Crystal record: NaLiRa2Ag2As4 (C222)

This crystal was modelled from LiRaAgAs2 (I-4m2; itself a constructed crystal) by replacing 50% of the Li by Na in an ordered pattern.

How was it computed?
The geometry is from r2SCAN (our DFT code, 540 eV cutoff) under symmetry constraints. Values from the hybrid HSE06 (our DFT code) and PBEsol (our DFT code) follow a separate relaxation.

Computing times, on virtual CPUs of a shared AMD EPYC server
Method | k-points | One run
r2SCAN (our DFT code) | 6×6×5 | 2.9 min on 1 CPU
PBEsol (our DFT code) | 6×6×5 | 1.8 min on 1 CPU
SCAN+rVV10 (VASP) | 6×6×5 | not given
LAK (VASP) | 6×6×5 | not given
HSE06 (our DFT code) | 6×6×5 | 2.1 min on 12 CPUs
One run is the wall time to compute the 10-atom cell from scratch, at fixed geometry with those k-points, plus any analysis of its bands, orbitals and charges, which differs between methods.

HSE06 tends to make a metal's bands too wide and its moments too large, so a GGA is often nearer to measurement. The density of states is a broadened average over interpolated bands, and can be 20% or more from the value at the Fermi level itself.

What does the calculation predict?
Formation energy (eV/atom): r2SCAN gives −0.716, HSE06 gives −0.678, PBEsol gives −0.589
Volume per atom (Å³): r2SCAN gives 24.61, HSE06 gives 24.57, PBEsol gives 23.64
Bulk modulus (GPa): r2SCAN gives 48, PBEsol gives 50
Density of states within 0.4 eV of E_F (states/eV per atom): r2SCAN gives 0.16, HSE06 gives 0.08, PBEsol gives 0.25
Shear modulus (GPa): r2SCAN gives 30, PBEsol gives 31
Debye temperature from elasticity (K): r2SCAN gives 241, PBEsol gives 241

It has no band gap in r2SCAN. It has none in HSE06 either.

What is known of its stability?
At 0 K, PBEsol finds no imaginary vibration at the zone centre.

Where are the atoms?
data_NaLiRa2Ag2As4
_symmetry_space_group_name_H-M 'C222'
_symmetry_Int_Tables_number 21
_cell_length_a 6.683
_cell_length_b 11.009
_cell_length_c 6.69
_cell_angle_alpha 90
_cell_angle_beta 90
_cell_angle_gamma 90
loop_
_atom_site_label
_atom_site_fract_x
_atom_site_fract_y
_atom_site_fract_z
Na1 0 0 0
Li1 0 0.5 0.5
As1 0.259 0.1337 0.7391
Ag1 0 0.5 0
Ag2 0 0 0.5
Ra1 0.25 0.25 0.2507